Relaxed structures from a DFT study of these cases:
- an O vacancy with added H near the interface of SiO2 on the polar faces of 4H-SiC
- an O vacancy near the interface of SiO2 on the polar faces of 4H-SiC

They can include metastable forms and reference structures, such as a clean host or a free molecule. Learned potentials proposed many of the starting structures, and made any amorphous part.

A periodic cell (C91H9O62Si120, charge +1), relaxed in r2SCAN:
282
Lattice="11.0972 0 0 -0.4268 11.089 0 -0.8096 0.6209 25.9901" pbc="T T T"
C 4.052 4.631 0.507
C 3.163 7.625 0.628
C 7.953 1.04 0.748
C 4.927 1.632 0.66
C 0.966 5.3 0.737
C 6.149 6.861 0.706
C 8.264 9.033 0.696
C 10.843 0.116 0.765
C 1.879 2.382 0.77
C 10.006 3.051 0.791
C 7.026 3.89 0.786
C 9.179 6.069 0.818
C 0.176 8.291 0.809
C 5.299 9.817 0.788
C 2.311 10.561 0.764
Si 3.62 2.897 1.242
Si 2.748 5.853 1.175
Si 5.73 5.129 1.299
Si 4.87 8.086 1.337
Si 1.889 8.82 1.347
Si 7.027 10.323 1.281
Si 1.453 0.662 1.386
Si 6.59 2.176 1.359
Si 0.599 3.579 1.393
Si 8.732 4.32 1.396
Si -0.231 6.587 1.441
Si 7.846 7.324 1.351
Si 9.974 9.503 1.377
Si 4.027 11.042 1.371
Si 9.626 1.366 1.504
C 2.747 5.847 3.136
C 6.59 2.155 3.249
C 3.616 2.901 3.175
C 5.723 5.114 3.205
C 7.871 7.324 3.24
C 4.873 8.076 3.226
C 1.901 8.809 3.241
C 7.029 10.315 3.204
C 1.464 0.671 3.271
C 9.597 1.392 3.342
C 0.614 3.612 3.275
C 8.731 4.36 3.273
C -0.225 6.576 3.298
C 9.994 9.526 3.265
C 4.03 11.039 3.253
Si 2.337 4.129 3.831
Si 4.445 6.345 3.833
Si 6.587 8.575 3.845
Si 6.166 0.433 3.873
Si 3.18 1.182 3.867
Si 0.206 1.899 3.932
Si 8.294 2.637 3.902
Si 5.306 3.391 3.854
Si 10.441 4.848 3.901
Si 7.434 5.599 3.862
Si 1.493 7.076 3.86
Si 9.577 7.809 3.895
Si 3.602 9.31 3.875
Si 0.614 10.03 3.888
Si 8.721 10.755 3.909
C 4.453 6.351 5.745
C 6.167 0.424 5.772
C 3.182 1.179 5.777
C 0.198 1.903 5.812
C 8.295 2.639 5.788
C 5.311 3.388 5.762
C 2.341 4.132 5.75
C 10.44 4.856 5.786
C 7.44 5.604 5.761
C 1.491 7.081 5.762
C 9.582 7.816 5.784
C 6.587 8.573 5.752
C 3.605 9.312 5.777
C 0.618 10.036 5.79
C 8.72 10.762 5.796
Si 1.48 0.675 6.419
Si 9.576 1.402 6.404
Si 6.584 2.145 6.395
Si 3.612 2.9 6.401
Si 0.637 3.635 6.394
Si 8.725 4.369 6.388
Si 5.729 5.119 6.376
Si 2.761 5.852 6.394
Si -0.219 6.587 6.383
Si 7.862 7.337 6.377
Si 4.883 8.076 6.386
Si 1.905 8.807 6.404
Si 10.007 9.54 6.415
Si 7.012 10.286 6.413
Si 4.035 11.034 6.407
C 1.481 0.681 8.319
C 9.575 1.402 8.286
C 6.581 2.138 8.288
C 3.615 2.896 8.311
C 0.643 3.638 8.279
C 8.728 4.369 8.273
C 5.728 5.123 8.268
C 2.76 5.854 8.299
C -0.214 6.595 8.265
C 7.861 7.347 8.261
C 4.887 8.079 8.291
C 1.907 8.812 8.304
C 10.009 9.549 8.308
C 7.012 10.294 8.315
C 4.036 11.034 8.315
Si 9.16 6.127 8.845
Si 7.872 0.93 8.945
Si 1.91 2.413 8.942
Si 10.037 3.12 8.87
Si 6.991 3.868 8.865
Si 4.034 4.622 8.934
Si 1.052 5.359 8.922
Si 6.164 6.845 8.908
Si 3.189 7.579 8.933
Si 0.197 8.315 8.919
Si 8.293 9.062 8.93
Si 5.309 9.8 8.95
Si 2.336 10.537 8.944
Si -0.662 11.28 8.932
Si 4.886 1.663 8.966
C 10.049 3.11 10.737
C 6.982 3.857 10.727
C 9.159 6.134 10.699
C 1.051 5.358 10.835
C 6.166 6.847 10.812
C 3.194 7.584 10.846
C 0.194 8.313 10.815
C 8.291 9.068 10.839
C -0.661 11.293 10.837
C 7.878 0.938 10.872
C 4.886 1.665 10.917
C 1.91 2.425 10.86
C 4.039 4.625 10.85
C 5.311 9.804 10.872
C 2.34 10.544 10.852
Si 8.73 4.369 11.131
Si 1.48 0.694 11.439
Si 5.773 5.11 11.414
Si -0.258 6.576 11.41
Si 7.881 7.316 11.413
Si 1.899 8.813 11.441
Si 10.014 9.559 11.421
Si 9.588 1.443 11.482
Si 6.609 2.174 11.509
Si 3.604 2.92 11.517
Si 0.601 3.64 11.469
Si 2.76 5.859 11.468
Si 4.902 8.076 11.489
Si 7.015 10.303 11.499
Si 4.039 11.018 11.535
C 8.736 4.353 12.858
C 1.488 0.698 13.326
C 5.815 5.106 13.301
C -0.284 6.548 13.311
C 7.904 7.287 13.312
C 1.88 8.813 13.322
C 10.021 9.576 13.297
C 0.562 3.645 13.427
C 2.777 5.875 13.377
C 4.919 8.077 13.437
C 7.018 10.299 13.412
C 9.585 1.468 13.473
C 6.624 2.196 13.479
C 3.585 2.943 13.502
C 4.032 11.003 13.522
Si 7.641 5.46 13.831
Si 8.364 2.907 13.935
Si 10.195 4.817 13.876
Si 4.543 6.323 13.934
Si 1.414 7.085 13.912
Si 9.602 7.825 13.867
Si 0.619 10.051 13.906
Si 3.171 1.182 13.956
Si 0.218 1.905 14.009
Si 5.353 3.452 14.002
Si 6.669 8.531 14.005
Si 8.738 10.789 13.975
Si 2.238 4.218 14.056
Si 3.551 9.218 14.074
Si 6.193 0.455 14.171
C 8.734 4.442 15.186
H 1.244 7.161 15.355
O 9.568 7.949 15.5
O 5.476 3.672 15.637
O 4.746 6.215 15.566
O 7.012 8.55 15.639
O 0.674 10.225 15.565
O 8.75 10.522 15.61
O 2.937 1.082 15.707
O 0.427 1.696 15.684
O 1.979 4.462 15.675
O 3.31 8.967 15.696
Si 8.516 8.998 16.162
Si 1.411 0.54 16.297
H 8.721 4.493 16.27
H 3.711 1.268 16.429
Si 5.157 4.986 16.539
Si 6.188 0.635 16.756
H 10.324 1.814 17.055
Si 2.352 5.132 17.11
O 2.331 6.744 17.1
Si 3.025 8.21 17.125
O 7.358 1.664 17.2
O 4.753 1.398 17.359
O 3.853 4.624 17.426
O 6.253 5.378 17.649
O 5.885 10.315 17.581
O 8.806 8.942 17.725
O 4.478 8.045 17.793
O 9.921 1.462 17.86
O 1.192 11.507 17.874
O 2.063 9.107 18.068
Si 8.5 2.065 18.301
O 1.468 4.538 18.323
O 8.624 3.69 18.411
Si 5.54 9.009 18.519
O 8.9 6.407 18.645
Si 4.567 2.147 18.874
Si 8.388 7.927 18.913
O 6.777 8.067 18.942
Si 1.443 10.293 18.976
O 3.037 2.58 19.137
O 5.586 3.35 19.092
Si 5.894 4.942 19.209
Si 8.687 4.98 19.405
Si 1.907 3.642 19.618
O 8.104 1.368 19.705
O 0.027 9.979 19.655
H 4.802 5.704 19.803
O 5.038 1.04 19.921
O 4.867 9.515 19.885
O 7.228 5.104 20.109
O 0.587 2.877 20.159
O 2.498 10.655 20.162
O 9.045 8.473 20.271
O 9.84 4.75 20.5
Si 4.084 10.745 20.549
Si 10.05 9.615 20.818
O 2.451 4.58 20.851
Si 8.634 1.112 21.214
Si -0.49 3.51 21.218
O 9.168 10.894 21.266
O 9.536 2.393 21.639
O 1.059 6.647 21.733
Si 1.652 5.189 22.146
O -0.239 8.977 22.065
O 4.52 10.768 22.097
O 7.326 0.964 22.17
O 0.402 4.157 22.425
Si 0.211 7.591 22.748
Si 5.614 11.535 23.034
O 9.982 6.754 23.195
O 2.519 5.439 23.489
O 5.205 1.542 23.842
O 1.169 7.888 24.024
O 8.821 4.457 24.108
O 4.147 3.692 24.244
O 6.144 10.612 24.231
O 9.75 2.035 24.306
O 5.056 5.996 24.307
O 3.942 8.204 24.271
O 6.683 8.226 24.294
O 2.369 10.117 24.331
O 8.696 10.385 24.333
O -0.01 11.245 24.335
O 2.615 1.59 24.378
Si 9.591 5.866 24.482
Si 3.671 5.161 24.607
Si 4.075 2.197 24.767
Si 5.314 7.512 24.828
Si 2.441 8.563 24.766
Si 7.305 9.668 24.827
Si 1.489 11.324 24.91
Si 9.622 11.633 24.889
Si 8.788 3.119 25.053
O 7.439 2.131 25.336
O -0.091 5.656 25.295
O 8.561 6.769 25.36
H 0.988 3.016 25.665
H 6.247 4.496 25.681
H -0.652 8.863 25.703
H 4.46 10.452 25.684

A periodic cell (C91H9O62Si120, charge +1), relaxed in r2SCAN:
282
Lattice="11.0972 0 0 -0.4268 11.089 0 -0.8096 0.6209 25.9901" pbc="T T T"
C 4.055 4.63 0.495
C 4.932 1.629 0.645
C 3.165 7.627 0.621
C 7.953 1.041 0.739
C 0.967 5.301 0.726
C 6.151 6.862 0.698
C 8.269 9.031 0.696
C 10.845 0.117 0.756
C 1.881 2.383 0.76
C 10.007 3.051 0.779
C 7.028 3.891 0.778
C 9.18 6.069 0.811
C 0.179 8.292 0.801
C 5.3 9.817 0.781
C 2.312 10.562 0.755
Si 3.623 2.896 1.23
Si 2.75 5.853 1.164
Si 5.732 5.13 1.291
Si 7.848 7.323 1.348
Si 4.872 8.086 1.33
Si 1.891 8.821 1.34
Si 7.028 10.323 1.272
Si 1.454 0.663 1.378
Si 6.591 2.177 1.35
Si 0.6 3.579 1.382
Si 8.733 4.32 1.388
Si -0.229 6.588 1.433
Si 9.978 9.504 1.373
Si 4.029 11.042 1.362
Si 9.628 1.367 1.494
C 2.749 5.848 3.126
C 6.591 2.156 3.24
C 3.618 2.902 3.164
C 5.725 5.116 3.196
C 7.873 7.325 3.234
C 4.875 8.077 3.218
C 1.903 8.81 3.233
C 7.031 10.317 3.195
C 4.032 11.04 3.244
C 1.465 0.673 3.262
C 9.599 1.393 3.332
C 0.615 3.614 3.264
C 8.733 4.362 3.264
C -0.224 6.577 3.29
C 9.997 9.527 3.259
Si 5.307 3.393 3.845
Si 2.339 4.131 3.82
Si 4.447 6.347 3.824
Si 6.589 8.577 3.838
Si 6.168 0.435 3.864
Si 3.182 1.183 3.858
Si 0.207 1.9 3.922
Si 8.296 2.639 3.893
Si 10.443 4.85 3.893
Si 7.436 5.601 3.855
Si 1.495 7.078 3.851
Si 9.579 7.811 3.888
Si 3.604 9.312 3.867
Si 0.616 10.032 3.881
Si 8.723 10.757 3.9
C 2.344 4.134 5.739
C 4.455 6.354 5.736
C 6.59 8.576 5.744
C 6.169 0.427 5.763
C 3.184 1.182 5.767
C 0.2 1.905 5.802
C 8.296 2.642 5.779
C 5.313 3.391 5.752
C 10.442 4.859 5.777
C 7.442 5.607 5.753
C 1.493 7.084 5.754
C 9.584 7.818 5.776
C 3.607 9.314 5.768
C 0.62 10.039 5.782
C 8.723 10.765 5.787
Si 1.482 0.678 6.41
Si 9.578 1.406 6.394
Si 6.586 2.148 6.386
Si 3.614 2.902 6.392
Si 0.64 3.638 6.385
Si 8.727 4.372 6.38
Si 5.73 5.122 6.368
Si 2.763 5.854 6.385
Si -0.217 6.589 6.376
Si 7.864 7.34 6.37
Si 4.885 8.079 6.378
Si 1.908 8.809 6.396
Si 10.009 9.542 6.406
Si 7.015 10.289 6.404
Si 4.037 11.037 6.398
C 1.483 0.684 8.308
C 9.577 1.407 8.275
C 6.583 2.142 8.279
C 3.617 2.9 8.3
C 0.646 3.642 8.269
C 8.731 4.374 8.265
C 5.73 5.127 8.259
C 2.762 5.858 8.29
C -0.212 6.598 8.259
C 7.863 7.351 8.254
C 4.889 8.083 8.283
C 1.91 8.815 8.295
C 10.011 9.552 8.299
C 7.015 10.298 8.306
C 4.038 11.037 8.305
Si 9.163 6.131 8.838
Si 7.875 0.935 8.934
Si 1.913 2.417 8.934
Si 10.04 3.124 8.861
Si 6.993 3.873 8.856
Si 4.036 4.625 8.927
Si 1.055 5.362 8.914
Si 6.166 6.848 8.9
Si 3.191 7.583 8.925
Si 0.201 8.319 8.911
Si 8.296 9.066 8.922
Si 5.311 9.804 8.94
Si 2.338 10.541 8.935
Si -0.661 11.284 8.921
Si 4.887 1.667 8.957
C 10.052 3.116 10.728
C 6.985 3.864 10.717
C 9.162 6.141 10.694
C 1.912 2.429 10.846
C 4.042 4.629 10.841
C 1.056 5.361 10.827
C 6.169 6.851 10.807
C 3.197 7.588 10.84
C 0.199 8.318 10.808
C 8.293 9.073 10.834
C 2.341 10.548 10.838
C -0.663 11.296 10.82
C 7.88 0.946 10.862
C 4.887 1.67 10.905
C 5.315 9.809 10.862
Si 8.733 4.374 11.122
Si 1.479 0.698 11.429
Si 5.773 5.112 11.408
Si -0.251 6.579 11.398
Si 7.883 7.321 11.405
Si 1.904 8.821 11.436
Si 10.02 9.566 11.411
Si 9.593 1.449 11.471
Si 6.608 2.182 11.493
Si 3.603 2.922 11.515
Si 0.606 3.642 11.463
Si 2.766 5.862 11.462
Si 4.905 8.082 11.477
Si 7.017 10.313 11.484
Si 4.037 11.024 11.527
C 8.739 4.361 12.85
C 1.481 0.701 13.292
C 5.817 5.109 13.298
C -0.277 6.55 13.298
C 7.907 7.296 13.32
C 1.888 8.819 13.319
C 10.027 9.579 13.289
C 0.566 3.647 13.42
C 2.784 5.88 13.373
C 4.926 8.084 13.433
C 7.023 10.317 13.412
C 9.589 1.478 13.461
C 6.624 2.21 13.461
C 3.585 2.944 13.484
C 4.032 11.008 13.497
Si 7.641 5.458 13.829
Si 9.617 7.828 13.842
Si 8.368 2.911 13.923
Si 10.203 4.817 13.866
Si 4.548 6.326 13.931
Si 1.422 7.091 13.903
Si 0.63 10.069 13.907
Si 3.155 1.18 13.997
Si 0.23 1.901 14.014
Si 5.34 3.453 13.995
Si 2.246 4.212 14.047
Si 6.672 8.549 13.967
Si 8.754 10.804 13.957
Si 6.17 0.484 14.128
Si 3.556 9.231 14.067
C 8.737 4.443 15.177
H 1.241 7.169 15.345
O 9.584 7.926 15.487
O 2.956 1.066 15.635
O 5.481 3.661 15.64
O 4.772 6.221 15.565
O 0.684 10.232 15.558
O 8.787 10.532 15.599
O 0.428 1.682 15.68
O 1.985 4.465 15.664
O 7.026 8.623 15.655
O 3.368 8.944 15.701
Si 8.608 9.016 16.149
Si 1.526 0.57 16.251
H 8.725 4.489 16.262
Si 5.159 4.979 16.537
H 6.3 9.551 16.504
Si 6.143 0.758 16.715
O 7.444 1.614 17.142
H 10.385 1.725 17.083
Si 2.351 5.124 17.1
O 2.335 6.739 17.081
Si 2.999 8.21 17.121
O 5.945 10.141 17.296
O 3.856 4.643 17.429
O 6.256 5.392 17.643
O 4.909 1.263 17.656
O 8.806 8.948 17.72
O 9.963 1.457 17.914
O 4.427 8.053 17.887
O 1.21 11.513 17.851
O 2.02 9.092 18.044
Si 8.529 2.054 18.294
O 1.453 4.558 18.315
O 8.61 3.682 18.411
Si 5.541 8.984 18.538
O 8.914 6.407 18.619
Si 8.413 7.92 18.911
O 6.787 8.067 18.944
Si 1.451 10.313 18.942
Si 4.577 2.171 18.995
O 3.03 2.616 19.106
O 5.592 3.394 19.128
Si 5.899 4.978 19.212
Si 8.691 4.981 19.392
Si 1.897 3.652 19.603
O 8.071 1.351 19.683
O 0.048 10.001 19.659
H 4.819 5.765 19.797
O 5.031 9.843 19.75
O 0.581 2.88 20.149
O 7.241 5.153 20.1
O 2.542 10.606 20.128
O 4.896 1.259 20.276
O 9.064 8.478 20.258
O 9.844 4.757 20.486
Si 4.081 10.831 20.607
O 2.437 4.587 20.842
Si 10.069 9.628 20.809
Si 8.616 1.103 21.195
Si -0.498 3.507 21.205
O 9.166 10.896 21.245
O 9.51 2.397 21.607
O 1.054 6.645 21.736
Si 1.643 5.183 22.143
O -0.236 8.983 22.061
O 4.554 10.625 22.133
O 7.316 0.925 22.157
O 0.388 4.153 22.418
Si 0.21 7.595 22.747
Si 5.612 11.495 23.037
O 9.976 6.762 23.19
O 2.516 5.421 23.485
O 5.172 1.514 23.793
O 1.17 7.891 24.021
O 8.819 4.459 24.097
O 4.173 3.691 24.236
O 9.735 2.03 24.292
O 5.054 6.002 24.293
O 3.942 8.21 24.264
O 6.679 8.235 24.281
O 2.367 10.123 24.322
O 8.705 10.375 24.327
O 6.159 10.633 24.269
O -0.01 11.252 24.324
O 2.607 1.601 24.372
Si 9.586 5.869 24.474
Si 3.676 5.155 24.597
Si 4.077 2.192 24.748
Si 5.313 7.516 24.82
Si 2.442 8.568 24.76
Si 7.315 9.664 24.831
Si 1.488 11.33 24.903
Si 9.621 11.633 24.88
Si 8.781 3.12 25.042
O 7.424 2.142 25.325
O -0.095 5.66 25.285
O 8.555 6.77 25.352
H 0.989 3.016 25.655
H 6.248 4.497 25.673
H -0.65 8.866 25.695
H 4.46 10.451 25.678

A periodic cell (C91H9O62Si120, charge +3), relaxed in HSE06:
282
Lattice="11.0972 0 0 -0.4268 11.089 0 -0.8096 0.6209 25.9901" pbc="T T T"
C 4.06 4.63 0.518
C 3.174 7.62 0.639
C 7.968 1.037 0.741
C 4.926 1.637 0.675
C 0.974 5.295 0.735
C 6.156 6.856 0.713
C 8.267 9.031 0.693
C 10.853 0.108 0.78
C 1.889 2.375 0.775
C 10.018 3.048 0.806
C 7.036 3.884 0.787
C 9.185 6.062 0.818
C 0.183 8.283 0.813
C 5.31 9.815 0.788
C 2.321 10.551 0.768
Si 2.754 5.848 1.182
Si 3.624 2.897 1.254
Si 5.74 5.123 1.302
Si 7.855 7.318 1.35
Si 4.881 8.082 1.34
Si 7.036 10.322 1.284
Si 1.463 0.655 1.389
Si 6.601 2.171 1.357
Si 0.611 3.574 1.398
Si 8.739 4.314 1.402
Si -0.223 6.579 1.445
Si 1.896 8.811 1.351
Si 9.98 9.493 1.379
Si 4.035 11.037 1.371
Si 9.636 1.359 1.511
C 2.755 5.837 3.134
C 6.6 2.143 3.244
C 3.624 2.893 3.177
C 5.732 5.104 3.203
C 7.88 7.314 3.236
C 4.882 8.066 3.224
C 1.909 8.798 3.24
C 7.039 10.305 3.2
C 1.474 0.66 3.27
C 9.608 1.381 3.345
C 0.625 3.602 3.276
C 8.74 4.35 3.274
C -0.217 6.564 3.299
C 10.002 9.513 3.263
C 4.039 11.029 3.25
Si 5.316 3.38 3.842
Si 2.346 4.121 3.824
Si 4.453 6.334 3.821
Si 6.597 8.564 3.833
Si 6.176 0.421 3.86
Si 3.189 1.172 3.856
Si 0.217 1.888 3.922
Si 8.304 2.626 3.891
Si 10.45 4.837 3.893
Si 7.443 5.589 3.851
Si 1.502 7.065 3.851
Si 9.586 7.797 3.886
Si 3.611 9.299 3.864
Si 0.622 10.018 3.877
Si 8.731 10.742 3.898
C 5.32 3.373 5.748
C 2.351 4.119 5.739
C 7.448 5.588 5.748
C 4.46 6.335 5.731
C 6.596 8.557 5.738
C 6.177 0.408 5.758
C 3.191 1.165 5.765
C 0.21 1.888 5.801
C 8.304 2.624 5.776
C 10.449 4.841 5.776
C 1.501 7.065 5.752
C 9.591 7.799 5.773
C 3.614 9.295 5.764
C 0.628 10.021 5.778
C 8.731 10.745 5.784
Si 5.737 5.104 6.349
Si 1.489 0.659 6.393
Si 9.588 1.386 6.374
Si 6.593 2.13 6.364
Si 3.62 2.886 6.375
Si 0.648 3.621 6.371
Si 8.734 4.354 6.363
Si 2.77 5.837 6.373
Si -0.209 6.571 6.361
Si 7.871 7.319 6.351
Si 4.892 8.057 6.359
Si 1.914 8.79 6.379
Si 10.018 9.522 6.389
Si 7.022 10.268 6.382
Si 4.043 11.017 6.376
C 5.735 5.105 8.245
C -0.204 6.575 8.247
C 7.87 7.323 8.238
C 1.49 0.661 8.297
C 9.588 1.382 8.258
C 6.59 2.12 8.261
C 3.622 2.878 8.287
C 0.654 3.62 8.259
C 8.739 4.351 8.254
C 2.768 5.834 8.281
C 4.895 8.054 8.267
C 1.917 8.79 8.284
C 10.023 9.527 8.285
C 7.023 10.27 8.289
C 4.043 11.012 8.29
Si 10.049 3.099 8.832
Si 7.001 3.854 8.818
Si 9.172 6.108 8.813
Si 7.886 0.91 8.887
Si 4.891 1.645 8.91
Si 1.918 2.394 8.907
Si 4.043 4.603 8.902
Si 1.061 5.34 8.895
Si 6.173 6.823 8.876
Si 3.197 7.557 8.903
Si 0.208 8.291 8.889
Si 8.31 9.033 8.881
Si 5.317 9.771 8.896
Si 2.34 10.513 8.898
Si -0.653 11.257 8.894
C 10.06 3.086 10.702
C 6.993 3.847 10.686
C 9.171 6.113 10.671
C 7.89 0.912 10.817
C 1.918 2.401 10.829
C 4.048 4.603 10.823
C 1.059 5.336 10.814
C 6.175 6.822 10.788
C 3.202 7.558 10.822
C 0.207 8.287 10.793
C 8.315 9.028 10.792
C 5.321 9.769 10.827
C 2.336 10.514 10.816
C -0.653 11.265 10.803
C 4.891 1.642 10.87
Si 8.747 4.349 11.079
Si 1.483 0.672 11.392
Si 9.603 1.42 11.426
Si 6.622 2.164 11.386
Si 0.61 3.619 11.428
Si 5.777 5.089 11.38
Si 2.767 5.834 11.436
Si -0.25 6.553 11.383
Si 7.892 7.283 11.377
Si 1.908 8.78 11.41
Si 10.03 9.531 11.379
Si 7.045 10.258 11.372
Si 4.033 10.985 11.414
Si 3.607 2.902 11.468
Si 4.906 8.039 11.452
C 8.744 4.329 12.809
C 1.497 0.668 13.286
C 5.826 5.07 13.276
C -0.281 6.524 13.295
C 7.907 7.257 13.285
C 1.893 8.785 13.301
C 10.027 9.547 13.259
C 7.049 10.248 13.313
C 9.594 1.442 13.414
C 6.639 2.171 13.415
C 0.567 3.621 13.389
C 2.785 5.847 13.351
C 4.923 8.035 13.415
C 3.592 2.919 13.462
C 4.04 10.967 13.484
Si 6.214 0.411 13.625
Si 10.202 4.789 13.832
Si 7.649 5.424 13.791
Si 9.601 7.802 13.845
Si 3.173 1.167 13.887
Si 8.394 2.878 13.869
Si 4.546 6.274 13.92
Si 1.421 7.054 13.887
Si 0.625 10.022 13.862
Si 8.761 10.772 13.916
Si 0.224 1.884 13.953
Si 5.35 3.419 13.958
Si 2.236 4.196 14.019
Si 6.664 8.488 13.957
Si 3.561 9.159 14.057
C 8.735 4.389 15.133
H 1.267 7.131 15.336
O 9.534 7.946 15.478
O 0.67 10.202 15.523
O 8.726 10.516 15.545
O 2.93 1.044 15.645
O 0.416 1.681 15.632
O 5.495 3.601 15.597
O 1.975 4.441 15.645
O 4.727 6.122 15.564
O 6.974 8.583 15.588
O 3.333 8.916 15.69
Si 8.481 9.004 16.115
Si 1.379 0.52 16.238
H 8.725 4.431 16.219
H 3.622 1.323 16.319
Si 5.138 4.883 16.52
H 10.25 1.945 16.977
Si 2.345 5.087 17.084
O 2.371 6.7 17.106
Si 3.015 8.187 17.122
O 3.824 4.474 17.406
O 4.629 1.628 17.494
O 7.189 1.723 17.631
O 6.195 5.254 17.675
O 8.717 8.967 17.687
O 9.842 1.549 17.754
O 5.739 10.329 17.806
O 1.175 11.508 17.813
O 4.444 8.033 17.861
Si 5.975 0.796 18.042
O 2.061 9.107 18.061
O 1.45 4.526 18.303
Si 8.555 2.166 18.458
O 8.658 3.776 18.572
O 8.905 6.488 18.744
Si 5.481 8.925 18.67
Si 8.391 8.011 18.943
Si 1.458 10.328 18.934
Si 4.342 2.395 18.959
O 6.767 8.058 19.019
Si 5.807 5.078 19.273
O 2.838 2.543 19.376
O 5.34 3.511 19.441
Si 8.64 5.093 19.539
O 5.229 0.993 19.616
Si 1.757 3.741 19.693
H 4.754 5.972 19.735
O 0.1 10.051 19.717
O 8.257 1.394 19.835
O 2.588 10.805 20.028
O 7.145 5.22 20.15
O 4.851 9.455 20.055
O 0.404 3.051 20.2
O 9.029 8.668 20.249
Si 4.111 10.777 20.546
O 9.714 4.901 20.709
O 2.388 4.674 20.859
Si -0.998 9.705 20.874
Si 8.726 1.182 21.372
Si -0.567 3.664 21.368
O 9.3 11.006 21.395
O 9.512 2.517 21.797
O 1.05 6.716 21.757
O 4.505 11.085 22.035
O -0.239 9.001 22.094
O 7.367 1.022 22.231
Si 1.656 5.282 22.2
O 0.417 4.252 22.512
Si 0.197 7.624 22.799
Si 5.649 11.637 23.095
O 9.976 6.776 23.228
O 2.557 5.534 23.5
O 5.265 1.611 23.94
O 8.853 4.445 24.119
O 1.157 7.909 24.063
O 4.056 3.694 24.223
O 6.117 10.569 24.173
O 9.793 2.033 24.338
O 5.082 5.976 24.329
O 3.946 8.175 24.276
O 6.688 8.22 24.303
O 2.391 10.104 24.333
O 8.675 10.41 24.338
O 2.636 1.556 24.373
O -0.002 11.217 24.353
Si 9.596 5.864 24.506
Si 3.679 5.177 24.63
Si 4.054 2.218 24.8
Si 5.325 7.499 24.84
Si 2.455 8.555 24.786
Si 7.297 9.668 24.825
Si 1.501 11.302 24.919
Si 9.637 11.624 24.913
Si 8.821 3.111 25.075
O -0.088 5.664 25.313
O 7.488 2.103 25.353
O 8.554 6.745 25.377
H 1.001 3.007 25.671
H 6.262 4.496 25.682
H -0.643 8.856 25.709
H 4.47 10.446 25.686
